Relaxed structures from a DFT study of Cu on Si's site at the Si core of the basal 30° Shockley partial in SiC (P63mc)

They can include metastable forms and reference structures, such as a clean host or a free molecule. Learned potentials proposed many of the starting structures, and made any amorphous part.

The defect in the perfect supercell (C448CuSi447, net moment 3 μB), relaxed in r2SCAN:
896
Lattice="18.6574 -20.1532 -1.5388 18.6574 20.1532 1.5388 0 0 12.3107" pbc="T T T"
Si 17.763 -17.629 0.01
C 17.765 -15.728 0.006
Si 15.989 -15.112 0.002
Si 21.326 -15.112 0.002
C 15.991 -13.224 0
C 21.324 -13.224 0.001
Si 14.214 -12.595 0
Si 19.546 -12.595 0
Si 24.877 -12.596 0
C 14.215 -10.7 0
C 19.546 -10.7 0
C 24.877 -10.701 0
Si 10.661 -10.078 0
Si 15.992 -10.077 0
Si 21.323 -10.077 0
Si 26.654 -10.078 0
C 10.662 -8.189 0
C 15.992 -8.188 0
C 21.323 -8.188 0
C 26.653 -8.189 0
Si 7.108 -7.559 0
Si 12.438 -7.558 0
Si 17.769 -7.557 0
Si 23.1 -7.558 0
Si 28.43 -7.558 0
C 7.109 -5.664 0
C 12.439 -5.663 0
C 17.769 -5.663 0
C 23.1 -5.663 0
C 28.43 -5.664 0
Si 5.332 -5.041 0
Si 10.662 -5.04 0
Si 15.992 -5.039 0
Si 21.323 -5.039 0
Si 26.653 -5.04 0
Si 31.984 -5.04 0
C 5.333 -3.152 0
C 10.662 -3.151 0
C 15.993 -3.151 0
C 21.323 -3.151 0
C 26.653 -3.151 0
C 31.984 -3.151 0
Si 3.556 -2.523 0
Si 8.886 -2.52 0
Si 14.216 -2.52 0
Si 19.546 -2.52 0
Si 24.876 -2.52 0
Si 30.207 -2.52 0
C 35.427 -0.663 0
C 3.561 -0.627 0
C 8.887 -0.625 0
C 14.216 -0.625 0
C 19.546 -0.625 0
C 24.876 -0.625 0
C 30.206 -0.625 0
Si 5.336 -0.001 0
Si 10.663 -0.001 0
Si 15.993 -0.001 0
Si 21.323 -0.001 0
Si 26.653 -0.001 0
Si 31.983 -0.002 0
C 18.656 -18.262 1.542
Si 20.434 -17.634 1.538
C 15.101 -15.738 1.54
C 20.434 -15.738 1.538
Si 18.657 -15.112 1.542
C 13.326 -13.226 1.539
C 18.658 -13.224 1.54
C 23.989 -13.227 1.539
Si 16.88 -12.594 1.539
Si 22.212 -12.595 1.54
C 11.55 -10.701 1.539
C 16.881 -10.7 1.539
C 22.212 -10.7 1.539
Si 13.327 -10.077 1.539
Si 18.658 -10.077 1.539
Si 23.988 -10.077 1.539
C 7.997 -8.19 1.539
C 13.327 -8.189 1.539
C 18.657 -8.188 1.539
C 23.988 -8.189 1.539
C 29.318 -8.19 1.539
Si 9.773 -7.558 1.539
Si 15.104 -7.558 1.539
Si 20.434 -7.557 1.539
Si 25.765 -7.558 1.539
C 9.774 -5.664 1.539
C 15.104 -5.663 1.539
C 20.434 -5.663 1.539
C 25.765 -5.663 1.539
C 31.095 -5.664 1.539
Si 7.997 -5.04 1.539
Si 13.327 -5.039 1.539
Si 18.657 -5.039 1.539
Si 23.988 -5.039 1.539
Si 29.319 -5.04 1.539
C 7.998 -3.151 1.539
C 13.327 -3.151 1.539
C 18.658 -3.15 1.539
C 23.988 -3.151 1.539
C 29.318 -3.151 1.539
Si 6.221 -2.521 1.539
Si 11.551 -2.52 1.539
Si 16.881 -2.52 1.539
Si 22.211 -2.52 1.539
Si 27.541 -2.52 1.539
Si 32.872 -2.521 1.54
C 6.223 -0.625 1.539
C 11.551 -0.625 1.539
C 16.881 -0.625 1.539
C 22.211 -0.625 1.539
C 27.541 -0.625 1.539
C 32.862 -0.625 1.545
Si 2.676 0.004 1.536
Si 7.999 -0.001 1.539
Si 13.328 -0.001 1.539
Si 18.658 -0.001 1.539
Si 23.988 -0.001 1.539
Si 29.317 -0.001 1.539
Si 34.646 0.005 1.549
C 2.67 1.891 1.54
C 7.998 1.887 1.539
C 13.328 1.887 1.539
C 18.658 1.887 1.539
C 23.988 1.887 1.539
C 29.318 1.887 1.539
C 34.646 1.891 1.542
Si 4.446 2.521 1.54
Si 9.774 2.519 1.539
Si 15.104 2.518 1.539
Si 20.434 2.518 1.539
Si 25.765 2.518 1.539
Si 31.095 2.519 1.539
C 4.445 4.415 1.54
C 9.774 4.413 1.539
C 15.104 4.413 1.539
C 20.434 4.413 1.539
C 25.765 4.413 1.539
C 31.095 4.414 1.539
Si 7.997 5.037 1.539
Si 13.327 5.037 1.539
Si 18.657 5.036 1.539
Si 23.988 5.037 1.539
Si 29.318 5.037 1.539
C 7.996 6.926 1.539
C 13.327 6.925 1.539
C 18.658 6.925 1.539
C 23.988 6.925 1.539
C 29.319 6.926 1.539
Si 11.55 7.556 1.539
Si 16.881 7.556 1.539
Si 22.211 7.556 1.539
Si 27.542 7.557 1.539
C 16.881 9.45 1.539
C 11.55 9.451 1.539
C 22.212 9.45 1.539
C 27.542 9.451 1.539
Si 13.326 10.074 1.539
Si 18.658 10.073 1.539
Si 23.988 10.074 1.539
C 13.326 11.963 1.539
C 18.657 11.961 1.539
C 23.989 11.962 1.539
Si 15.103 12.593 1.539
Si 20.434 12.592 1.539
C 15.103 14.487 1.539
C 20.435 14.486 1.539
Si 18.657 15.109 1.539
C 18.657 17.003 1.539
Si 16.873 17.625 1.539
C 0.944 -0.663 1.633
Si 17.767 -17.632 3.079
C 17.768 -15.738 3.079
Si 15.991 -15.114 3.078
Si 21.323 -15.116 3.078
C 15.992 -13.226 3.078
C 21.323 -13.227 3.078
Si 14.215 -12.595 3.078
Si 19.547 -12.594 3.078
Si 24.877 -12.596 3.078
C 14.215 -10.701 3.078
C 19.546 -10.7 3.078
C 24.877 -10.701 3.078
Si 10.661 -10.078 3.078
Si 15.992 -10.077 3.078
Si 21.323 -10.077 3.078
Si 26.654 -10.078 3.078
C 10.662 -8.189 3.078
C 15.992 -8.188 3.078
C 21.323 -8.188 3.078
C 26.653 -8.189 3.078
Si 7.108 -7.559 3.078
Si 12.438 -7.558 3.078
Si 17.769 -7.557 3.078
Si 23.1 -7.558 3.078
Si 28.43 -7.558 3.078
C 7.109 -5.664 3.078
C 12.439 -5.663 3.078
C 17.769 -5.663 3.078
C 23.1 -5.663 3.078
C 28.43 -5.664 3.078
Si 5.332 -5.041 3.077
Si 10.662 -5.04 3.078
Si 15.992 -5.039 3.078
Si 21.323 -5.039 3.078
Si 26.653 -5.04 3.078
Si 31.983 -5.041 3.078
C 5.332 -3.152 3.078
C 10.662 -3.151 3.078
C 15.993 -3.151 3.078
C 21.323 -3.151 3.078
C 26.653 -3.151 3.078
C 31.983 -3.152 3.078
Si 3.555 -2.521 3.077
Si 8.886 -2.52 3.078
Si 14.216 -2.52 3.078
Si 19.546 -2.52 3.078
Si 24.876 -2.52 3.078
Si 30.206 -2.521 3.078
C 3.565 -0.625 3.082
C 8.887 -0.625 3.078
C 14.216 -0.625 3.078
C 19.546 -0.625 3.078
C 24.876 -0.625 3.078
C 30.203 -0.626 3.079
C 35.534 -0.627 3.082
Si 5.338 0 3.079
Si 10.663 -0.001 3.078
Si 15.993 -0.001 3.078
Si 21.323 -0.001 3.078
Si 26.652 -0.001 3.078
Si 31.979 0 3.082
Si 37.307 0.005 3.083
C 5.334 1.888 3.078
C 10.663 1.887 3.078
C 15.993 1.887 3.078
C 21.323 1.887 3.078
C 26.653 1.887 3.078
C 31.981 1.888 3.079
Si 7.11 2.519 3.078
Si 12.439 2.518 3.078
Si 17.769 2.518 3.078
Si 23.099 2.518 3.078
Si 28.429 2.519 3.078
Si 33.758 2.521 3.08
C 7.109 4.414 3.078
C 12.439 4.413 3.078
C 17.769 4.413 3.078
C 23.1 4.413 3.078
C 28.43 4.413 3.078
Si 5.332 5.038 3.078
Si 10.662 5.037 3.078
Si 15.992 5.036 3.078
Si 21.323 5.036 3.078
Si 26.653 5.037 3.078
Si 31.982 5.038 3.078
C 10.662 6.925 3.078
C 15.992 6.925 3.078
C 21.323 6.925 3.078
C 26.653 6.925 3.078
Si 8.885 7.557 3.078
Si 14.215 7.556 3.078
Si 19.546 7.555 3.078
Si 24.877 7.556 3.078
Si 30.207 7.557 3.078
C 19.546 9.45 3.078
C 8.884 9.451 3.078
C 14.215 9.45 3.078
C 24.877 9.451 3.078
Si 10.661 10.075 3.078
Si 15.992 10.074 3.078
Si 21.323 10.074 3.078
Si 26.654 10.075 3.078
C 15.992 11.962 3.078
C 21.323 11.962 3.078
Si 12.438 12.594 3.078
Si 17.769 12.592 3.078
Si 23.101 12.593 3.078
C 17.769 14.486 3.078
C 23.102 14.486 3.078
Si 15.991 15.108 3.079
Si 21.325 15.108 3.077
C 15.99 16.994 3.082
C 21.328 16.994 3.077
Si 19.549 17.624 3.083
C 18.656 -18.264 4.616
Si 20.434 -17.635 4.616
C 15.102 -15.739 4.617
C 20.434 -15.739 4.616
Si 18.657 -15.114 4.616
C 13.326 -13.227 4.617
C 18.658 -13.226 4.616
C 23.989 -13.227 4.617
Si 16.881 -12.595 4.617
Si 22.212 -12.596 4.616
C 11.55 -10.701 4.617
C 16.881 -10.7 4.617
C 22.212 -10.701 4.617
Si 13.327 -10.077 4.617
Si 18.658 -10.076 4.617
Si 23.988 -10.077 4.617
C 7.996 -8.19 4.617
C 13.327 -8.189 4.617
C 18.657 -8.188 4.617
C 23.988 -8.189 4.617
C 29.318 -8.19 4.617
Si 9.773 -7.558 4.617
Si 15.104 -7.558 4.617
Si 20.434 -7.557 4.617
Si 25.765 -7.558 4.617
C 9.774 -5.664 4.617
C 15.104 -5.663 4.617
C 20.434 -5.663 4.617
C 25.765 -5.663 4.617
C 31.095 -5.665 4.617
Si 7.997 -5.04 4.617
Si 13.327 -5.039 4.617
Si 18.657 -5.039 4.617
Si 23.988 -5.039 4.617
Si 29.318 -5.04 4.617
C 7.997 -3.151 4.617
C 13.328 -3.151 4.617
C 18.658 -3.15 4.617
C 23.988 -3.151 4.617
C 29.317 -3.151 4.617
Si 6.22 -2.52 4.616
Si 11.551 -2.52 4.617
Si 16.881 -2.52 4.617
Si 22.211 -2.52 4.617
Si 27.541 -2.52 4.617
Si 32.871 -2.521 4.617
C 0.888 -0.626 4.624
C 6.223 -0.626 4.618
C 11.551 -0.625 4.617
C 16.881 -0.625 4.617
C 22.211 -0.625 4.617
C 27.54 -0.625 4.617
C 32.869 -0.625 4.618
Si 2.666 -0.002 4.616
Si 7.999 -0.001 4.617
Si 13.328 -0.001 4.617
Si 18.658 -0.001 4.617
Si 23.987 -0.001 4.617
Si 29.316 -0.001 4.618
Si 34.646 -0.001 4.619
C 2.665 1.887 4.616
C 7.998 1.887 4.617
C 13.328 1.887 4.617
C 18.658 1.887 4.617
C 23.988 1.887 4.617
C 29.317 1.888 4.617
C 34.648 1.888 4.617
Si 4.443 2.518 4.616
Si 9.774 2.519 4.617
Si 15.104 2.518 4.617
Si 20.434 2.518 4.617
Si 25.764 2.518 4.617
Si 31.093 2.519 4.617
C 4.443 4.413 4.617
C 9.774 4.413 4.617
C 15.104 4.413 4.617
C 20.434 4.413 4.617
C 25.765 4.413 4.617
C 31.094 4.414 4.617
Si 7.997 5.037 4.617
Si 13.327 5.037 4.617
Si 18.658 5.036 4.617
Si 23.988 5.037 4.617
Si 29.318 5.037 4.617
C 7.997 6.926 4.617
C 13.327 6.925 4.617
C 18.658 6.925 4.617
C 23.988 6.925 4.617
C 29.318 6.926 4.617
Si 11.55 7.556 4.617
Si 16.881 7.556 4.617
Si 22.211 7.556 4.617
Si 27.542 7.557 4.617
C 16.881 9.45 4.617
C 11.55 9.451 4.617
C 22.212 9.45 4.617
C 27.542 9.451 4.617
Si 13.326 10.074 4.617
Si 18.658 10.073 4.617
Si 23.988 10.074 4.617
C 13.326 11.962 4.617
C 18.657 11.962 4.617
C 23.989 11.963 4.617
Si 15.103 12.592 4.617
Si 20.435 12.593 4.617
C 15.102 14.486 4.618
C 20.434 14.487 4.616
Si 18.656 15.108 4.618
C 18.654 16.994 4.62
Si 16.88 17.63 4.617
Si 17.767 -17.632 6.153
C 17.768 -15.737 6.154
Si 15.991 -15.114 6.155
Si 21.323 -15.116 6.155
C 15.992 -13.226 6.155
C 21.323 -13.227 6.155
Si 14.215 -12.595 6.155
Si 19.547 -12.594 6.155
Si 24.877 -12.596 6.155
C 14.215 -10.701 6.155
C 19.546 -10.7 6.155
C 24.877 -10.701 6.155
Si 10.661 -10.078 6.155
Si 15.992 -10.077 6.155
Si 21.323 -10.077 6.155
Si 26.654 -10.078 6.155
C 10.662 -8.189 6.155
C 15.992 -8.188 6.155
C 21.323 -8.188 6.155
C 26.653 -8.189 6.155
Si 7.108 -7.559 6.155
Si 12.438 -7.558 6.155
Si 17.769 -7.557 6.155
Si 23.1 -7.558 6.155
Si 28.43 -7.559 6.155
C 7.108 -5.664 6.155
C 12.439 -5.663 6.155
C 17.769 -5.663 6.155
C 23.1 -5.663 6.155
C 28.43 -5.664 6.155
Si 5.331 -5.04 6.155
Si 10.662 -5.04 6.155
Si 15.992 -5.039 6.155
Si 21.323 -5.039 6.155
Si 26.653 -5.04 6.155
Si 31.983 -5.041 6.155
C 5.331 -3.151 6.155
C 10.662 -3.151 6.155
C 15.993 -3.151 6.155
C 21.323 -3.151 6.155
C 26.652 -3.151 6.155
C 31.982 -3.152 6.155
Si 3.554 -2.52 6.155
Si 8.886 -2.52 6.155
Si 14.216 -2.52 6.155
Si 19.546 -2.52 6.155
Si 24.876 -2.52 6.155
Si 30.206 -2.52 6.155
C 3.555 -0.625 6.155
C 8.887 -0.625 6.155
C 14.216 -0.625 6.155
C 19.546 -0.625 6.155
C 24.875 -0.625 6.155
C 30.205 -0.625 6.155
C 35.535 -0.625 6.155
Si 5.332 -0.002 6.155
Si 10.664 -0.001 6.155
Si 15.993 -0.001 6.155
Si 21.323 -0.001 6.155
Si 26.651 -0.001 6.155
Si 31.981 -0.001 6.155
Si 37.31 0.001 6.155
C 5.332 1.887 6.155
C 10.663 1.887 6.155
C 15.993 1.887 6.155
C 21.323 1.887 6.155
C 26.652 1.887 6.155
C 31.982 1.888 6.155
Si 7.109 2.518 6.155
Si 12.439 2.518 6.155
Si 17.769 2.518 6.155
Si 23.099 2.518 6.155
Si 28.429 2.519 6.155
Si 33.759 2.52 6.155
C 7.108 4.413 6.155
C 12.439 4.413 6.155
C 17.769 4.413 6.155
C 23.1 4.413 6.155
C 28.429 4.413 6.155
Si 5.331 5.037 6.155
Si 10.662 5.037 6.155
Si 15.992 5.036 6.155
Si 21.323 5.036 6.155
Si 26.653 5.037 6.155
Si 31.983 5.038 6.155
C 10.662 6.925 6.155
C 15.992 6.925 6.155
C 21.323 6.925 6.155
C 26.653 6.926 6.155
Si 8.885 7.557 6.155
Si 14.215 7.556 6.155
Si 19.546 7.556 6.155
Si 24.876 7.556 6.155
Si 30.207 7.557 6.155
C 19.546 9.45 6.155
C 8.884 9.451 6.155
C 14.215 9.45 6.155
C 24.877 9.451 6.155
Si 10.661 10.075 6.155
Si 15.992 10.073 6.155
Si 21.323 10.074 6.155
Si 26.654 10.075 6.155
C 15.992 11.961 6.156
C 21.323 11.963 6.155
Si 12.438 12.594 6.155
Si 17.768 12.592 6.156
Si 23.1 12.594 6.155
C 17.768 14.486 6.156
C 23.1 14.489 6.155
Si 15.991 15.111 6.156
Si 21.323 15.113 6.155
C 15.99 17 6.156
C 21.323 17.002 6.155
Si 19.545 17.632 6.155
C 18.656 -18.262 7.691
Si 20.434 -17.634 7.695
C 15.101 -15.738 7.693
C 20.434 -15.738 7.694
Si 18.657 -15.112 7.691
C 13.326 -13.226 7.694
C 18.658 -13.224 7.693
C 23.989 -13.227 7.694
Si 16.88 -12.594 7.694
Si 22.212 -12.595 7.693
C 11.55 -10.701 7.694
C 16.881 -10.7 7.694
C 22.212 -10.7 7.694
Si 13.327 -10.077 7.694
Si 18.658 -10.077 7.694
Si 23.988 -10.077 7.694
C 7.996 -8.19 7.694
C 13.327 -8.189 7.694
C 18.657 -8.188 7.694
C 23.988 -8.189 7.694
C 29.318 -8.19 7.694
Si 9.773 -7.558 7.694
Si 15.104 -7.558 7.694
Si 20.434 -7.557 7.694
Si 25.765 -7.558 7.694
C 9.774 -5.664 7.694
C 15.104 -5.663 7.694
C 20.434 -5.663 7.694
C 25.765 -5.663 7.694
C 31.095 -5.665 7.694
Si 7.997 -5.04 7.694
Si 13.327 -5.039 7.694
Si 18.657 -5.039 7.694
Si 23.988 -5.039 7.694
Si 29.318 -5.04 7.694
C 7.997 -3.151 7.694
C 13.328 -3.151 7.694
C 18.658 -3.15 7.694
C 23.988 -3.151 7.694
C 29.317 -3.151 7.694
Si 6.22 -2.52 7.694
Si 11.551 -2.52 7.694
Si 16.881 -2.52 7.694
Si 22.211 -2.52 7.694
Si 27.541 -2.52 7.694
Si 32.871 -2.521 7.694
C 0.888 -0.626 7.686
C 6.223 -0.626 7.693
C 11.551 -0.625 7.694
C 16.881 -0.625 7.694
C 22.211 -0.625 7.694
C 27.54 -0.625 7.694
C 32.869 -0.625 7.693
Si 2.666 -0.002 7.695
Si 7.999 -0.001 7.694
Si 13.328 -0.001 7.694
Si 18.658 -0.001 7.694
Si 23.987 -0.001 7.694
Si 29.316 -0.001 7.693
Si 34.646 -0.001 7.692
C 2.665 1.887 7.695
C 7.998 1.887 7.694
C 13.328 1.887 7.694
C 18.658 1.887 7.694
C 23.988 1.887 7.694
C 29.317 1.888 7.694
C 34.648 1.888 7.693
Si 4.443 2.518 7.694
Si 9.774 2.519 7.694
Si 15.104 2.518 7.694
Si 20.434 2.518 7.694
Si 25.764 2.518 7.694
Si 31.093 2.519 7.694
C 4.443 4.413 7.694
C 9.774 4.413 7.694
C 15.104 4.413 7.694
C 20.434 4.413 7.694
C 25.765 4.413 7.694
C 31.094 4.414 7.694
Si 7.997 5.037 7.694
Si 13.327 5.037 7.694
Si 18.658 5.036 7.694
Si 23.988 5.037 7.694
Si 29.318 5.037 7.694
C 7.997 6.926 7.694
C 13.327 6.925 7.694
C 18.658 6.925 7.694
C 23.988 6.925 7.694
C 29.318 6.926 7.694
Si 11.55 7.556 7.694
Si 16.881 7.556 7.694
Si 22.211 7.556 7.694
Si 27.542 7.557 7.694
C 16.881 9.45 7.694
C 11.55 9.451 7.694
C 22.212 9.45 7.694
C 27.542 9.451 7.694
Si 13.326 10.074 7.694
Si 18.658 10.073 7.694
Si 23.988 10.075 7.694
C 13.326 11.963 7.694
C 18.658 11.962 7.694
C 23.988 11.963 7.694
Si 15.103 12.593 7.694
Si 20.434 12.594 7.694
C 15.102 14.488 7.694
C 20.434 14.489 7.694
Si 18.657 15.111 7.694
C 18.656 17 7.694
Si 16.879 17.632 7.694
Si 17.763 -17.629 9.223
C 17.765 -15.727 9.227
Si 15.989 -15.112 9.232
Si 21.326 -15.112 9.231
C 15.991 -13.224 9.233
C 21.324 -13.224 9.232
Si 14.214 -12.595 9.233
Si 19.546 -12.595 9.233
Si 24.877 -12.596 9.233
C 14.215 -10.7 9.233
C 19.546 -10.7 9.233
C 24.877 -10.701 9.233
Si 10.661 -10.078 9.233
Si 15.992 -10.077 9.233
Si 21.323 -10.077 9.233
Si 26.653 -10.078 9.233
C 10.662 -8.189 9.233
C 15.992 -8.188 9.233
C 21.323 -8.188 9.233
C 26.653 -8.189 9.233
Si 7.108 -7.559 9.233
Si 12.438 -7.558 9.233
Si 17.769 -7.557 9.233
Si 23.1 -7.558 9.233
Si 28.43 -7.558 9.233
C 7.109 -5.664 9.233
C 12.439 -5.663 9.233
C 17.769 -5.663 9.233
C 23.1 -5.663 9.233
C 28.43 -5.664 9.233
Si 5.332 -5.041 9.233
Si 10.662 -5.04 9.233
Si 15.992 -5.039 9.233
Si 21.323 -5.039 9.233
Si 26.653 -5.04 9.233
Si 31.983 -5.041 9.233
C 5.332 -3.152 9.233
C 10.662 -3.151 9.233
C 15.993 -3.151 9.233
C 21.323 -3.151 9.233
C 26.653 -3.151 9.233
C 31.983 -3.152 9.232
Si 3.555 -2.521 9.233
Si 8.886 -2.52 9.233
Si 14.216 -2.52 9.233
Si 19.546 -2.52 9.233
Si 24.876 -2.52 9.233
Si 30.206 -2.521 9.233
C 3.565 -0.625 9.228
C 8.887 -0.625 9.233
C 14.216 -0.625 9.233
C 19.546 -0.625 9.233
C 24.876 -0.625 9.233
C 30.203 -0.626 9.232
C 35.534 -0.627 9.229
Si 5.338 0 9.232
Si 10.663 -0.001 9.233
Si 15.993 -0.001 9.233
Si 21.323 -0.001 9.233
Si 26.652 -0.001 9.233
Si 31.979 0 9.228
Si 37.306 0.005 9.228
C 5.334 1.888 9.232
C 10.663 1.887 9.233
C 15.993 1.887 9.233
C 21.323 1.887 9.233
C 26.653 1.887 9.233
C 31.981 1.888 9.232
Si 7.11 2.519 9.233
Si 12.439 2.518 9.233
Si 17.769 2.518 9.233
Si 23.099 2.518 9.233
Si 28.429 2.519 9.233
Si 33.757 2.521 9.231
C 7.109 4.414 9.233
C 12.439 4.413 9.233
C 17.769 4.413 9.233
C 23.1 4.413 9.233
C 28.43 4.413 9.233
Si 5.332 5.038 9.232
Si 10.662 5.037 9.233
Si 15.992 5.036 9.233
Si 21.323 5.036 9.233
Si 26.653 5.037 9.233
Si 31.982 5.038 9.233
C 10.662 6.925 9.233
C 15.992 6.925 9.233
C 21.323 6.925 9.233
C 26.653 6.925 9.233
Si 8.885 7.557 9.233
Si 14.215 7.556 9.233
Si 19.546 7.556 9.233
Si 24.877 7.556 9.233
Si 30.207 7.557 9.233
C 19.546 9.45 9.233
C 8.884 9.451 9.233
C 14.215 9.45 9.233
C 24.877 9.451 9.233
Si 10.661 10.075 9.233
Si 15.992 10.073 9.233
Si 21.323 10.074 9.233
Si 26.654 10.075 9.233
C 15.992 11.961 9.233
C 21.323 11.963 9.233
Si 12.438 12.594 9.233
Si 17.768 12.592 9.232
Si 23.1 12.594 9.233
C 17.768 14.486 9.232
C 23.1 14.489 9.233
Si 15.991 15.111 9.232
Si 21.323 15.113 9.233
C 15.99 17 9.232
C 21.323 17.002 9.233
Si 19.545 17.632 9.233
C 0.944 -0.663 10.677
Cu 18.657 -20.137 10.772
C 18.657 -18.144 10.772
Si 20.446 -17.63 10.772
C 15.103 -15.738 10.772
C 20.442 -15.728 10.772
Si 18.657 -15.118 10.772
C 13.326 -13.227 10.772
C 18.658 -13.226 10.772
C 23.989 -13.226 10.772
Si 16.881 -12.595 10.772
Si 22.212 -12.595 10.772
C 11.55 -10.701 10.772
C 16.881 -10.7 10.772
C 22.212 -10.7 10.772
Si 13.326 -10.077 10.772
Si 18.658 -10.077 10.772
Si 23.988 -10.077 10.772
C 7.997 -8.19 10.772
C 13.327 -8.188 10.772
C 18.657 -8.188 10.772
C 23.988 -8.189 10.772
C 29.318 -8.19 10.772
Si 9.773 -7.558 10.772
Si 15.104 -7.558 10.772
Si 20.434 -7.558 10.772
Si 25.765 -7.558 10.772
C 9.774 -5.664 10.772
C 15.104 -5.663 10.772
C 20.434 -5.663 10.772
C 25.765 -5.663 10.772
C 31.095 -5.664 10.772
Si 7.997 -5.04 10.772
Si 13.327 -5.039 10.772
Si 18.657 -5.039 10.772
Si 23.988 -5.039 10.772
Si 29.319 -5.04 10.772
C 7.998 -3.151 10.772
C 13.327 -3.151 10.772
C 18.658 -3.15 10.772
C 23.988 -3.151 10.772
C 29.318 -3.151 10.772
Si 6.221 -2.521 10.771
Si 11.551 -2.52 10.772
Si 16.881 -2.52 10.772
Si 22.211 -2.52 10.772
Si 27.541 -2.52 10.772
Si 32.872 -2.521 10.771
C 6.223 -0.625 10.771
C 11.551 -0.625 10.772
C 16.881 -0.625 10.772
C 22.211 -0.625 10.772
C 27.541 -0.625 10.772
C 32.862 -0.625 10.766
Si 2.676 0.004 10.775
Si 7.999 -0.001 10.772
Si 13.328 -0.001 10.772
Si 18.658 -0.001 10.772
Si 23.988 -0.001 10.772
Si 29.317 -0.001 10.772
Si 34.646 0.005 10.762
C 2.67 1.891 10.771
C 7.998 1.887 10.772
C 13.328 1.887 10.772
C 18.658 1.887 10.772
C 23.988 1.887 10.772
C 29.318 1.887 10.772
C 34.646 1.891 10.769
Si 4.446 2.52 10.771
Si 9.774 2.519 10.772
Si 15.104 2.518 10.772
Si 20.434 2.518 10.772
Si 25.765 2.518 10.772
Si 31.095 2.519 10.772
C 4.445 4.415 10.771
C 9.774 4.413 10.772
C 15.104 4.413 10.772
C 20.434 4.413 10.772
C 25.765 4.413 10.772
C 31.095 4.413 10.772
Si 7.997 5.037 10.772
Si 13.327 5.037 10.772
Si 18.657 5.036 10.772
Si 23.988 5.037 10.772
Si 29.318 5.037 10.772
C 7.996 6.926 10.772
C 13.327 6.925 10.772
C 18.658 6.925 10.772
C 23.988 6.925 10.772
C 29.319 6.926 10.772
Si 11.55 7.556 10.772
Si 16.881 7.556 10.772
Si 22.211 7.556 10.772
Si 27.542 7.557 10.772
C 16.881 9.45 10.772
C 11.55 9.451 10.772
C 22.212 9.45 10.772
C 27.542 9.451 10.772
Si 13.326 10.074 10.772
Si 18.658 10.073 10.772
Si 23.988 10.074 10.771
C 13.326 11.962 10.772
C 18.657 11.962 10.772
C 23.989 11.963 10.771
Si 15.103 12.592 10.771
Si 20.435 12.593 10.771
C 15.102 14.486 10.771
C 20.434 14.487 10.772
Si 18.656 15.108 10.77
C 18.654 16.994 10.768
Si 16.88 17.63 10.771
C 5.333 1.888 12.311
C 10.663 1.887 12.311
C 15.993 1.887 12.311
C 21.323 1.887 12.311
C 26.653 1.887 12.311
C 31.984 1.888 12.311
Si 7.11 2.519 12.311
Si 12.439 2.518 12.311
Si 17.769 2.518 12.311
Si 23.099 2.518 12.311
Si 28.43 2.518 12.311
Si 33.761 2.519 12.311
C 7.109 4.414 12.311
C 12.439 4.413 12.311
C 17.769 4.413 12.311
C 23.1 4.413 12.311
C 28.43 4.413 12.311
Si 5.332 5.038 12.311
Si 10.662 5.037 12.311
Si 15.992 5.036 12.311
Si 21.323 5.036 12.311
Si 26.653 5.037 12.311
Si 31.983 5.037 12.311
C 10.662 6.925 12.311
C 15.992 6.925 12.311
C 21.323 6.925 12.311
C 26.653 6.925 12.311
Si 8.885 7.557 12.311
Si 14.215 7.556 12.311
Si 19.546 7.555 12.311
Si 24.877 7.556 12.31
Si 30.207 7.557 12.311
C 19.546 9.45 12.311
C 8.884 9.451 12.311
C 14.215 9.45 12.311
C 24.877 9.451 12.31
Si 10.661 10.075 12.311
Si 15.992 10.074 12.311
Si 21.323 10.074 12.31
Si 26.654 10.075 12.311
C 15.992 11.962 12.31
C 21.323 11.962 12.31
Si 12.438 12.594 12.311
Si 17.769 12.592 12.311
Si 23.101 12.593 12.31
C 17.769 14.486 12.31
C 23.102 14.486 12.31
Si 15.991 15.108 12.309
Si 21.325 15.108 12.311
C 15.99 16.994 12.306
C 21.328 16.994 12.311
Si 19.549 17.624 12.305
